Relaxed structures from a DFT study of cyclo[CH(SiH)CHCHCHCH] adsorbed on Si-terminated NbSi2(10-12)

They can include metastable forms and reference structures, such as a clean host or a free molecule. Learned potentials proposed many of the starting structures, and made any amorphous part.

A slab (C5H6Nb27Si61), relaxed in rev-vdW-DF2 with the first 45 atoms held:
99
Lattice="14.3393 0 0 -4.658 10.7008 0 0 0 25" pbc="T T F"
Si 10.837 1.617 6
Si 6.56 2.243 6.037
Si -0.275 5.184 6
Si 9.787 5.81 6.037
Si 2.952 8.751 6
Si -1.325 9.377 6.037
Si 13.782 0.504 6.487
Si 2.67 4.071 6.487
Si 5.897 7.638 6.487
Nb 8.364 0.541 6.881
Si 4.105 1.081 6.863
Nb 11.592 4.108 6.881
Si 7.332 4.648 6.863
Nb 0.479 7.674 6.881
Si 10.559 8.215 6.863
Nb 0.284 2.986 7.313
Nb 3.511 6.553 7.313
Nb 6.738 10.12 7.313
Nb 1.702 0.082 7.744
Nb 4.929 3.648 7.744
Nb 8.156 7.215 7.744
Si 9.119 3.031 7.763
Si -1.993 6.598 7.763
Si 1.234 10.165 7.763
Si 12.238 1.901 8.138
Si 1.126 5.468 8.138
Si 4.353 9.035 8.138
Si 6.803 2.023 8.588
Si 2.526 2.649 8.626
Si 10.03 5.59 8.588
Si 5.753 6.216 8.626
Si -1.082 9.157 8.588
Si 8.981 9.783 8.626
Si 9.748 0.911 9.076
Si -1.364 4.478 9.076
Si 1.863 8.045 9.076
Nb 4.331 0.947 9.47
Si 0.071 1.487 9.451
Nb 7.558 4.514 9.47
Si 3.298 5.054 9.451
Nb 10.785 8.081 9.47
Si 6.525 8.621 9.451
Nb 10.589 3.393 9.901
Nb -0.523 6.96 9.901
Nb 2.704 10.526 9.901
Nb 12.012 0.492 10.305
Si 5.093 3.418 10.318
Nb 0.893 4.059 10.297
Si 8.322 6.992 10.335
Nb 4.117 7.625 10.306
Si -2.787 10.569 10.329
Si 8.22 2.303 10.704
Si 11.442 5.87 10.707
Si 0.324 9.439 10.72
Si 1.732 6.609 11.147
Si 2.705 2.418 11.222
Si 12.824 3.069 11.173
Si 5.943 5.984 11.221
Si 4.949 10.208 11.172
Si 9.157 9.54 11.306
Si 5.719 1.308 11.73
Si 8.92 4.89 11.715
Si -2.208 8.427 11.781
Nb 0.296 1.416 12.005
Nb 3.535 4.95 12.029
Nb 6.738 8.511 12.035
Si 10.446 1.889 12.212
Si -0.645 5.454 12.216
Si 2.592 9.022 12.179
Nb 6.588 3.758 12.401
Nb 3.37 0.204 12.465
Nb 9.791 7.293 12.456
Nb 11.186 4.431 12.82
Si 12.247 0.235 12.938
Nb 7.979 0.896 12.866
Si 1.133 3.783 12.944
Si 4.377 7.379 12.942
Nb 0.114 8.033 12.869
Si 4.198 2.698 13.132
Si 7.344 6.199 13.186
Si -3.665 9.942 13.212
Si 1.721 6.139 13.548
Si 12.799 2.595 13.576
Si 8.933 3.305 13.609
Si 4.927 9.742 13.572
Si -2.174 6.769 13.687
Si 1.166 10.374 13.654
H 3.263 0.231 14.441
Si -1.107 9.324 14.593
H 8.379 8.463 14.925
C 9.45 8.315 15.049
C -3.907 9.451 15.086
C 10.068 7.12 15.283
H 9.571 6.154 15.375
C -2.791 7.31 15.477
H -4.253 10.343 15.629
C -2.622 8.828 15.692
H -2.33 6.681 16.252
H -2.51 9.094 16.754

A slab (C5H6Nb27Si61), relaxed in rev-vdW-DF2 with the first 45 atoms held:
99
Lattice="14.3393 0 0 -4.658 10.7008 0 0 0 25" pbc="T T F"
Si 10.837 1.617 6
Si 6.56 2.243 6.037
Si -0.275 5.184 6
Si 9.787 5.81 6.037
Si 2.952 8.751 6
Si -1.325 9.377 6.037
Si 13.782 0.504 6.487
Si 2.67 4.071 6.487
Si 5.897 7.638 6.487
Nb 8.364 0.541 6.881
Si 4.105 1.081 6.863
Nb 11.592 4.108 6.881
Si 7.332 4.648 6.863
Nb 0.479 7.674 6.881
Si 10.559 8.215 6.863
Nb 0.284 2.986 7.313
Nb 3.511 6.553 7.313
Nb 6.738 10.12 7.313
Nb 1.702 0.082 7.744
Nb 4.929 3.648 7.744
Nb 8.156 7.215 7.744
Si 9.119 3.031 7.763
Si -1.993 6.598 7.763
Si 1.234 10.165 7.763
Si 12.238 1.901 8.138
Si 1.126 5.468 8.138
Si 4.353 9.035 8.138
Si 6.803 2.023 8.588
Si 2.526 2.649 8.626
Si 10.03 5.59 8.588
Si 5.753 6.216 8.626
Si -1.082 9.157 8.588
Si 8.981 9.783 8.626
Si 9.748 0.911 9.076
Si -1.364 4.478 9.076
Si 1.863 8.045 9.076
Nb 4.331 0.947 9.47
Si 0.071 1.487 9.451
Nb 7.558 4.514 9.47
Si 3.298 5.054 9.451
Nb 10.785 8.081 9.47
Si 6.525 8.621 9.451
Nb 10.589 3.393 9.901
Nb -0.523 6.96 9.901
Nb 2.704 10.526 9.901
Nb 12.016 0.487 10.334
Si 5.087 3.418 10.321
Nb 0.891 4.055 10.305
Si 8.319 6.999 10.321
Nb 4.105 7.624 10.289
Si -2.783 10.571 10.327
Si 8.223 2.297 10.722
Si 11.446 5.864 10.717
Si 0.333 9.434 10.711
Si 12.82 3.068 11.179
Si 1.724 6.626 11.162
Si 9.257 9.585 11.178
Si 4.953 10.198 11.19
Si 2.725 2.43 11.274
Si 5.937 6.008 11.261
Si 5.72 1.314 11.727
Si -2.208 8.448 11.749
Si 8.917 4.883 11.751
Nb 0.297 1.407 12.033
Nb 3.541 4.957 12.045
Nb 6.795 8.535 11.983
Si 10.436 1.911 12.197
Si -0.644 5.461 12.207
Si 2.555 9.004 12.188
Nb 3.362 0.193 12.435
Nb 6.57 3.752 12.396
Nb 9.769 7.336 12.438
Nb 8.011 0.848 12.859
Si 1.142 3.822 12.937
Nb 11.184 4.439 12.867
Si 4.469 7.45 12.894
Nb 0.068 8.014 12.86
Si 12.227 0.302 12.993
Si 4.216 2.638 13.212
Si 7.308 6.264 13.318
Si -3.749 9.874 13.264
Si 12.849 2.656 13.595
Si 8.901 3.253 13.613
Si 1.736 6.203 13.56
Si -2.179 6.814 13.601
Si 1.06 10.404 13.6
Si 5.251 9.881 13.776
Si 8.482 8.863 14.063
H 9.279 7.304 14.272
C 6.937 6.833 15.248
C 7.298 8.332 15.489
C 5.931 9.066 15.523
C 5.504 6.753 15.592
H 4.957 5.811 15.663
H 7.578 6.136 15.81
C 4.959 7.987 15.788
H 3.911 8.171 16.035
H 5.9 9.914 16.226
H 7.793 8.437 16.471

A slab (C5H6Nb27Si61), relaxed in rev-vdW-DF2 with the first 45 atoms held:
99
Lattice="14.3393 0 0 -4.658 10.7008 0 0 0 25" pbc="T T F"
Si 10.837 1.617 6
Si 6.56 2.243 6.037
Si -0.275 5.184 6
Si 9.787 5.81 6.037
Si 2.952 8.751 6
Si -1.325 9.377 6.037
Si 13.782 0.504 6.487
Si 2.67 4.071 6.487
Si 5.897 7.638 6.487
Nb 8.364 0.541 6.881
Si 4.105 1.081 6.863
Nb 11.592 4.108 6.881
Si 7.332 4.648 6.863
Nb 0.479 7.674 6.881
Si 10.559 8.215 6.863
Nb 0.284 2.986 7.313
Nb 3.511 6.553 7.313
Nb 6.738 10.12 7.313
Nb 1.702 0.082 7.744
Nb 4.929 3.648 7.744
Nb 8.156 7.215 7.744
Si 9.119 3.031 7.763
Si -1.993 6.598 7.763
Si 1.234 10.165 7.763
Si 12.238 1.901 8.138
Si 1.126 5.468 8.138
Si 4.353 9.035 8.138
Si 6.803 2.023 8.588
Si 2.526 2.649 8.626
Si 10.03 5.59 8.588
Si 5.753 6.216 8.626
Si -1.082 9.157 8.588
Si 8.981 9.783 8.626
Si 9.748 0.911 9.076
Si -1.364 4.478 9.076
Si 1.863 8.045 9.076
Nb 4.331 0.947 9.47
Si 0.071 1.487 9.451
Nb 7.558 4.514 9.47
Si 3.298 5.054 9.451
Nb 10.785 8.081 9.47
Si 6.525 8.621 9.451
Nb 10.589 3.393 9.901
Nb -0.523 6.96 9.901
Nb 2.704 10.526 9.901
Nb 12.014 0.499 10.311
Si 5.089 3.419 10.3
Nb 0.888 4.056 10.301
Si 8.328 7.011 10.336
Nb 4.116 7.626 10.348
Si -2.787 10.562 10.324
Si 8.232 2.299 10.699
Si 11.459 5.857 10.708
Si 0.348 9.433 10.713
Si 4.94 10.201 11.145
Si 12.823 3.07 11.183
Si 1.728 6.624 11.152
Si 9.216 9.573 11.175
Si 2.708 2.423 11.27
Si 5.949 6.026 11.305
Si 5.708 1.31 11.705
Si 8.933 4.891 11.725
Si -2.153 8.435 11.697
Nb 0.28 1.383 12.041
Nb 3.535 4.936 12.018
Nb 6.793 8.59 12.015
Si 10.432 1.935 12.209
Si -0.651 5.465 12.22
Nb 6.575 3.743 12.343
Si 2.604 9.017 12.27
Nb 3.368 0.193 12.416
Nb 9.789 7.367 12.454
Nb 7.974 0.893 12.846
Si 12.192 0.314 12.944
Si 1.144 3.826 12.934
Nb 11.176 4.467 12.873
Nb 0.084 8.013 12.862
Si 4.562 7.347 13.095
Si -3.632 9.801 13.134
Si 4.228 2.65 13.194
Si 7.418 6.243 13.252
Si 1.803 6.226 13.54
Si 12.822 2.645 13.595
Si 8.89 3.293 13.609
Si -2.179 6.863 13.606
Si 5.099 9.904 13.562
Si 1.041 10.419 13.598
Si 8.37 8.705 14.268
C 6.664 6.493 15.024
C 5.15 6.821 14.973
H 8.742 9.963 15.039
H 4.494 5.986 15.258
H 6.843 5.595 15.636
C 7.341 7.744 15.642
C 5.005 8.046 15.793
H 4.036 8.474 16.059
C 6.209 8.572 16.137
H 8.07 7.498 16.434
H 6.346 9.491 16.711

A slab (C5H6Nb27Si61), relaxed in rev-vdW-DF2 with the first 45 atoms held:
99
Lattice="14.3393 0 0 -4.658 10.7008 0 0 0 25" pbc="T T F"
Si 10.837 1.617 6
Si 6.56 2.243 6.037
Si -0.275 5.184 6
Si 9.787 5.81 6.037
Si 2.952 8.751 6
Si -1.325 9.377 6.037
Si 13.782 0.504 6.487
Si 2.67 4.071 6.487
Si 5.897 7.638 6.487
Nb 8.364 0.541 6.881
Si 4.105 1.081 6.863
Nb 11.592 4.108 6.881
Si 7.332 4.648 6.863
Nb 0.479 7.674 6.881
Si 10.559 8.215 6.863
Nb 0.284 2.986 7.313
Nb 3.511 6.553 7.313
Nb 6.738 10.12 7.313
Nb 1.702 0.082 7.744
Nb 4.929 3.648 7.744
Nb 8.156 7.215 7.744
Si 9.119 3.031 7.763
Si -1.993 6.598 7.763
Si 1.234 10.165 7.763
Si 12.238 1.901 8.138
Si 1.126 5.468 8.138
Si 4.353 9.035 8.138
Si 6.803 2.023 8.588
Si 2.526 2.649 8.626
Si 10.03 5.59 8.588
Si 5.753 6.216 8.626
Si -1.082 9.157 8.588
Si 8.981 9.783 8.626
Si 9.748 0.911 9.076
Si -1.364 4.478 9.076
Si 1.863 8.045 9.076
Nb 4.331 0.947 9.47
Si 0.071 1.487 9.451
Nb 7.558 4.514 9.47
Si 3.298 5.054 9.451
Nb 10.785 8.081 9.47
Si 6.525 8.621 9.451
Nb 10.589 3.393 9.901
Nb -0.523 6.96 9.901
Nb 2.704 10.526 9.901
Si 5.065 3.422 10.323
Nb 0.886 4.06 10.321
Si 8.292 6.982 10.316
Nb 4.117 7.635 10.325
Si -2.785 10.582 10.329
Nb 12.008 0.496 10.386
Si 8.181 2.301 10.671
Si 11.438 5.877 10.735
Si 0.348 9.436 10.72
Si 9.302 9.573 11.04
Si 5.966 5.998 11.219
Si 1.724 6.628 11.171
Si 2.729 2.433 11.264
Si 12.854 3.148 11.262
Si 4.979 10.229 11.261
Si -2.154 8.463 11.635
Si 5.672 1.344 11.708
Si 8.943 4.929 11.74
Nb 0.311 1.357 12.031
Nb 3.539 4.945 12.042
Nb 6.766 8.466 12.032
Si 10.327 1.928 12.064
Si -0.67 5.463 12.188
Si 2.588 9.02 12.227
Nb 3.356 0.202 12.425
Nb 6.57 3.788 12.402
Nb 9.768 7.396 12.416
Nb 7.928 0.901 12.841
Nb 11.191 4.463 12.947
Nb 0.062 8.005 12.867
Si 1.182 3.749 12.966
Si 4.392 7.327 12.955
Si 4.191 2.636 13.238
Si 7.34 6.18 13.245
Si 8.466 10.053 13.179
Si 12.352 1.798 13.251
Si -3.472 9.695 13.358
Si 8.796 3.183 13.597
Si 1.692 6.152 13.562
Si -2.259 6.949 13.556
Si 4.964 9.604 13.626
Si 1.027 10.411 13.581
Si 9.243 0.703 15.087
C 12.019 2.096 15.129
C 12.356 3.569 15.157
H -0.961 3.943 15.227
C 10.003 3.495 15.261
C 11.218 4.349 15.328
C 10.533 2.063 15.591
H 11.203 5.376 15.687
H 12.679 1.481 15.76
H 9.199 3.859 15.921
H 8.683 0.176 16.375
H 10.558 2.005 16.697

A slab (C5H6Nb27Si61), relaxed in rev-vdW-DF2 with the first 45 atoms held:
99
Lattice="14.3393 0 0 -4.658 10.7008 0 0 0 25" pbc="T T F"
Si 10.837 1.617 6
Si 6.56 2.243 6.037
Si -0.275 5.184 6
Si 9.787 5.81 6.037
Si 2.952 8.751 6
Si -1.325 9.377 6.037
Si 13.782 0.504 6.487
Si 2.67 4.071 6.487
Si 5.897 7.638 6.487
Nb 8.364 0.541 6.881
Si 4.105 1.081 6.863
Nb 11.592 4.108 6.881
Si 7.332 4.648 6.863
Nb 0.479 7.674 6.881
Si 10.559 8.215 6.863
Nb 0.284 2.986 7.313
Nb 3.511 6.553 7.313
Nb 6.738 10.12 7.313
Nb 1.702 0.082 7.744
Nb 4.929 3.648 7.744
Nb 8.156 7.215 7.744
Si 9.119 3.031 7.763
Si -1.993 6.598 7.763
Si 1.234 10.165 7.763
Si 12.238 1.901 8.138
Si 1.126 5.468 8.138
Si 4.353 9.035 8.138
Si 6.803 2.023 8.588
Si 2.526 2.649 8.626
Si 10.03 5.59 8.588
Si 5.753 6.216 8.626
Si -1.082 9.157 8.588
Si 8.981 9.783 8.626
Si 9.748 0.911 9.076
Si -1.364 4.478 9.076
Si 1.863 8.045 9.076
Nb 4.331 0.947 9.47
Si 0.071 1.487 9.451
Nb 7.558 4.514 9.47
Si 3.298 5.054 9.451
Nb 10.785 8.081 9.47
Si 6.525 8.621 9.451
Nb 10.589 3.393 9.901
Nb -0.523 6.96 9.901
Nb 2.704 10.526 9.901
Nb 11.992 0.486 10.312
Si 5.09 3.422 10.32
Si 8.317 6.987 10.316
Nb 4.118 7.634 10.294
Nb 0.896 4.049 10.373
Si -2.779 10.568 10.365
Si 8.224 2.302 10.709
Si 11.457 5.882 10.724
Si 0.333 9.429 10.712
Si 1.714 6.602 11.133
Si 2.762 2.428 11.203
Si 12.841 3.091 11.193
Si 5.946 6.003 11.24
Si 9.245 9.585 11.166
Si 4.953 10.185 11.161
Si 5.7 1.316 11.715
Si 8.952 4.884 11.707
Si -2.212 8.488 11.746
Nb 0.292 1.385 11.941
Nb 3.54 4.963 12.038
Nb 6.782 8.517 12.07
Si 10.418 1.901 12.184
Si 2.58 9.043 12.216
Si -0.64 5.452 12.288
Nb 6.592 3.772 12.397
Nb 9.785 7.315 12.403
Nb 3.38 0.257 12.483
Nb 11.215 4.433 12.838
Si 12.273 0.27 12.933
Nb 7.969 0.893 12.867
Si 4.404 7.44 12.913
Nb 0.073 8.06 12.873
Si 1.235 3.857 13.14
Si 4.221 2.699 13.182
Si 7.417 6.175 13.188
Si 1.972 6.478 13.525
Si 8.922 3.292 13.601
Si -2.188 6.836 13.602
Si 9.663 9.649 13.572
Si 5.026 9.854 13.571
Si 1.067 10.439 13.629
Si 12.85 2.489 13.718
Si 1.34 0.813 14.182
H 2.724 0.088 14.453
C 1.302 3.528 15.146
H 2.363 3.706 15.38
C 0.805 2.1 15.487
C -0.728 2.337 15.558
C 0.33 4.397 15.88
H 13.049 1.559 16.095
C -0.81 3.722 16.122
H 0.515 5.446 16.111
H 1.17 1.839 16.5
H -1.714 4.133 16.574
